Relaxed crystal structures

ZnSeO3 (Pbca), relaxed in r2SCAN:
{"group": "Pbca", "cell": {"a": 6.222, "b": 11.983, "c": 7.246}, "sites": [["Zn", "8c", 0.1344, 0.0953, 0.1083], ["Se", "8c", 0.1098, 0.1425, 0.5439], ["O", "8c", 0.0185, 0.5933, 0.153], ["O", "8c", 0.1585, 0.5654, 0.5292], ["O", "8c", 0.1996, 0.233, 0.9666]]}

Zn2Ti3Ta2O13 (P-1), relaxed in r2SCAN:
{"group": "P-1", "cell": {"a": 5.585, "b": 7.261, "c": 11.526, "alpha": 82.69, "beta": 88.33, "gamma": 71.38}, "sites": [["Ti", "1a", 0, 0, 0], ["Ti", "1c", 0, 0.5, 0], ["Ti", "2i", 0.6024, 0.2577, 0.145], ["Ti", "2i", 0.6082, 0.7531, 0.1437], ["Ta", "2i", 0.1853, 0.4838, 0.3099], ["Ta", "2i", 0.1998, 0.9891, 0.2989], ["Zn", "2i", 0.7576, 0.7689, 0.4441], ["Zn", "2i", 0.7608, 0.2324, 0.4343], ["O", "2i", 0.2426, 0.9064, 0.1343], ["O", "2i", 0.8438, 0.1337, 0.2752], ["O", "2i", 0.4101, 0.3653, 0.4376], ["O", "2i", 0.3541, 0.3325, 0.0132], ["O", "2i", 0.9555, 0.5699, 0.1588], ["O", "2i", 0.5585, 0.8085, 0.3007], ["O", "2i", 0.2292, 0.0151, 0.4617], ["O", "2i", 0.8813, 0.267, 0.0457], ["O", "2i", 0.4864, 0.5005, 0.1972], ["O", "2i", 0.0926, 0.7479, 0.3527], ["O", "2i", 0.7193, 0.9708, 0.0963], ["O", "2i", 0.3164, 0.212, 0.2441], ["O", "2i", 0.9306, 0.4229, 0.3948]]}

Zn2Sn3Ta2O13 (P-1), relaxed in r2SCAN:
{"group": "P-1", "cell": {"a": 5.742, "b": 7.409, "c": 11.732, "alpha": 81.56, "beta": 88.68, "gamma": 72.88}, "sites": [["Sn", "1a", 0, 0, 0], ["Sn", "1c", 0, 0.5, 0], ["Sn", "2i", 0.5907, 0.2393, 0.1519], ["Sn", "2i", 0.589, 0.7374, 0.1526], ["Ta", "2i", 0.1661, 0.4895, 0.316], ["Ta", "2i", 0.1872, 0.9904, 0.3077], ["Zn", "2i", 0.7512, 0.7902, 0.4426], ["Zn", "2i", 0.7316, 0.2481, 0.4317], ["O", "2i", 0.2292, 0.9104, 0.1446], ["O", "2i", 0.8405, 0.1256, 0.2868], ["O", "2i", 0.392, 0.363, 0.4401], ["O", "2i", 0.3575, 0.3331, 0.0112], ["O", "2i", 0.9525, 0.5701, 0.1661], ["O", "2i", 0.5345, 0.8214, 0.3108], ["O", "2i", 0.2325, 0.0031, 0.466], ["O", "2i", 0.8763, 0.268, 0.0477], ["O", "2i", 0.4676, 0.5015, 0.2077], ["O", "2i", 0.0795, 0.7451, 0.357], ["O", "2i", 0.7055, 0.9744, 0.0982], ["O", "2i", 0.2917, 0.2164, 0.2509], ["O", "2i", 0.9252, 0.4156, 0.3956]]}

Hf3Ir2ZnSb4 (I-42d), relaxed in r2SCAN:
{"group": "I-42d", "cell": {"a": 9.448, "c": 9.182}, "sites": [["Zn", "4a", 0, 0, 0], ["Hf", "4b", 0, 0, 0.5], ["Hf", "8d", 0.1235, 0.25, 0.125], ["Ir", "8d", 0.6238, 0.25, 0.125], ["Sb", "16e", 0.0903, 0.3369, 0.4614]]}

Zn3Ta4O13 (P-1), relaxed in r2SCAN:
{"group": "P-1", "cell": {"a": 5.704, "b": 7.343, "c": 11.648, "alpha": 82.52, "beta": 88.3, "gamma": 72.02}, "sites": [["Zn", "1a", 0, 0, 0], ["Zn", "1c", 0, 0.5, 0], ["Ta", "2i", 0.6112, 0.2502, 0.1418], ["Ta", "2i", 0.6057, 0.7456, 0.1505], ["Ta", "2i", 0.1717, 0.4845, 0.3152], ["Ta", "2i", 0.1884, 0.9912, 0.299], ["Zn", "2i", 0.7511, 0.7864, 0.4465], ["Zn", "2i", 0.7467, 0.24, 0.4407], ["O", "2i", 0.242, 0.9001, 0.1438], ["O", "2i", 0.8368, 0.1289, 0.2829], ["O", "2i", 0.4021, 0.364, 0.4381], ["O", "2i", 0.3833, 0.3197, 0.0092], ["O", "2i", 0.9419, 0.5808, 0.1726], ["O", "2i", 0.5465, 0.809, 0.31], ["O", "2i", 0.231, 0.008, 0.4612], ["O", "2i", 0.8745, 0.2777, 0.0535], ["O", "2i", 0.4795, 0.5, 0.2019], ["O", "2i", 0.0861, 0.7456, 0.3577], ["O", "2i", 0.6946, 0.9754, 0.1061], ["O", "2i", 0.3014, 0.2138, 0.246], ["O", "2i", 0.9316, 0.4137, 0.3984]]}

Zn2Sn3Sb2O13 (P-1), relaxed in r2SCAN:
{"group": "P-1", "cell": {"a": 5.701, "b": 7.35, "c": 11.842, "alpha": 82.14, "beta": 90.85, "gamma": 72.89}, "sites": [["Sn", "1a", 0, 0, 0], ["Sn", "1c", 0, 0.5, 0], ["Sn", "2i", 0.601, 0.2358, 0.1505], ["Sn", "2i", 0.5987, 0.7393, 0.1553], ["Sb", "2i", 0.1963, 0.4769, 0.308], ["Sb", "2i", 0.2028, 0.9782, 0.3067], ["Zn", "2i", 0.7832, 0.7214, 0.4519], ["Zn", "2i", 0.7746, 0.225, 0.4355], ["O", "2i", 0.2358, 0.9132, 0.144], ["O", "2i", 0.8545, 0.1328, 0.2838], ["O", "2i", 0.4295, 0.3631, 0.4347], ["O", "2i", 0.3589, 0.3323, 0.0077], ["O", "2i", 0.962, 0.567, 0.1673], ["O", "2i", 0.555, 0.8215, 0.3123], ["O", "2i", 0.2149, 0.0222, 0.4626], ["O", "2i", 0.8756, 0.2695, 0.0445], ["O", "2i", 0.4703, 0.5044, 0.2022], ["O", "2i", 0.0999, 0.7406, 0.3522], ["O", "2i", 0.7122, 0.9727, 0.096], ["O", "2i", 0.3027, 0.2159, 0.2449], ["O", "2i", 0.9373, 0.4343, 0.4021]]}

Zn2Ge3Ta2O13 (P-1), relaxed in r2SCAN:
{"group": "P-1", "cell": {"a": 5.485, "b": 7.089, "c": 11.431, "alpha": 82.77, "beta": 88.48, "gamma": 71.36}, "sites": [["Ge", "1a", 0, 0, 0], ["Ge", "1c", 0, 0.5, 0], ["Ge", "2i", 0.6069, 0.2455, 0.1394], ["Ge", "2i", 0.5993, 0.7415, 0.1391], ["Ta", "2i", 0.1918, 0.4939, 0.3043], ["Ta", "2i", 0.2013, 0.9972, 0.2968], ["Zn", "2i", 0.7529, 0.752, 0.4414], ["Zn", "2i", 0.7678, 0.2277, 0.4329], ["O", "2i", 0.2454, 0.9068, 0.1301], ["O", "2i", 0.8438, 0.1443, 0.2676], ["O", "2i", 0.4155, 0.3744, 0.4351], ["O", "2i", 0.3537, 0.3285, 0.0139], ["O", "2i", 0.9497, 0.5728, 0.1527], ["O", "2i", 0.5578, 0.8057, 0.2921], ["O", "2i", 0.2341, 0.0207, 0.4608], ["O", "2i", 0.8815, 0.2679, 0.0431], ["O", "2i", 0.4905, 0.5057, 0.1879], ["O", "2i", 0.0867, 0.7575, 0.3525], ["O", "2i", 0.7209, 0.9771, 0.0955], ["O", "2i", 0.3338, 0.2168, 0.238], ["O", "2i", 0.9347, 0.4269, 0.3908]]}

Zn2Sn3Ta2O13 (P21/c), relaxed in r2SCAN:
{"group": "P2_1/c", "cell": {"a": 30.935, "b": 5.781, "c": 5.212, "beta": 92.44}, "sites": [["Zn", "4e", 0.0186, 0.5922, 0.2702], ["Ta", "4e", 0.0842, 0.4124, 0.7829], ["Zn", "4e", 0.1553, 0.9007, 0.7883], ["Ta", "4e", 0.2271, 0.4161, 0.7934], ["Sn", "4e", 0.3056, 0.9147, 0.8139], ["Sn", "4e", 0.3818, 0.413, 0.8315], ["Sn", "4e", 0.4584, 0.9122, 0.8477], ["O", "4e", 0.0444, 0.1489, 0.5703], ["O", "4e", 0.0352, 0.8941, 0.1432], ["O", "4e", 0.1123, 0.1348, 0.9536], ["O", "4e", 0.1187, 0.871, 0.4456], ["O", "4e", 0.1909, 0.8735, 0.1366], ["O", "4e", 0.1984, 0.1411, 0.6137], ["O", "4e", 0.2649, 0.1346, -0.0146], ["O", "4e", 0.2709, 0.8719, 0.4653], ["O", "4e", 0.3411, 0.8542, 0.1503], ["O", "4e", 0.3465, 0.1427, 0.6521], ["O", "4e", 0.4171, 0.141, 0.0124], ["O", "4e", 0.4237, 0.8633, 0.5107], ["O", "4e", 0.506, 0.1513, 0.8177]]}

Zn2Sn3Ta2O13 (P-1), relaxed in r2SCAN:
{"group": "P-1", "cell": {"a": 30.849, "b": 5.812, "c": 5.247, "alpha": 89.86, "beta": 92.24, "gamma": 89.89}, "sites": [["Zn", "2i", 0.019, 0.593, 0.2729], ["Zn", "2i", 0.0202, 0.907, 0.7737], ["Ta", "2i", 0.0843, 0.4102, 0.7886], ["Ta", "2i", 0.0837, 0.0877, 0.2817], ["Zn", "2i", 0.1675, 0.9327, 0.8041], ["Sn", "2i", 0.1599, 0.605, 0.2971], ["Ta", "2i", 0.2337, 0.4266, 0.801], ["Ta", "2i", 0.2332, 0.1008, 0.3193], ["Sn", "2i", 0.3104, 0.9089, 0.8281], ["Zn", "2i", 0.3175, 0.5774, 0.3323], ["Sn", "2i", 0.3824, 0.4104, 0.8379], ["Sn", "2i", 0.382, 0.092, 0.3317], ["Sn", "2i", 0.4587, 0.9091, 0.8481], ["Sn", "2i", 0.4583, 0.5915, 0.3498], ["O", "2i", 0.0455, 0.15, 0.5746], ["O", "2i", 0.0436, 0.3507, 0.0704], ["O", "2i", 0.0344, 0.8973, 0.1474], ["O", "2i", 0.0354, 0.6049, 0.6453], ["O", "2i", 0.1114, 0.1341, 0.9552], ["O", "2i", 0.1121, 0.3705, 0.4504], ["O", "2i", 0.1163, 0.8579, 0.4328], ["O", "2i", 0.1175, 0.6208, 0.9668], ["O", "2i", 0.1902, 0.8848, 0.1559], ["O", "2i", 0.188, 0.6348, 0.647], ["O", "2i", 0.1945, 0.1633, 0.603], ["O", "2i", 0.1951, 0.3734, 0.1144], ["O", "2i", 0.2614, 0.1484, 0.9822], ["O", "2i", 0.2621, 0.3797, 0.4847], ["O", "2i", 0.2688, 0.9013, 0.4951], ["O", "2i", 0.267, 0.6512, 0.9532], ["O", "2i", 0.3395, 0.8633, 0.1689], ["O", "2i", 0.3414, 0.6434, 0.6713], ["O", "2i", 0.3456, 0.1468, 0.6518], ["O", "2i", 0.346, 0.3451, 0.1438], ["O", "2i", 0.4176, 0.1365, 0.0108], ["O", "2i", 0.4164, 0.3638, 0.5125], ["O", "2i", 0.4237, 0.8669, 0.5124], ["O", "2i", 0.4241, 0.6356, 0.014], ["O", "2i", 0.5058, 0.1512, 0.818], ["O", "2i", 0.5057, 0.3495, 0.319]]}
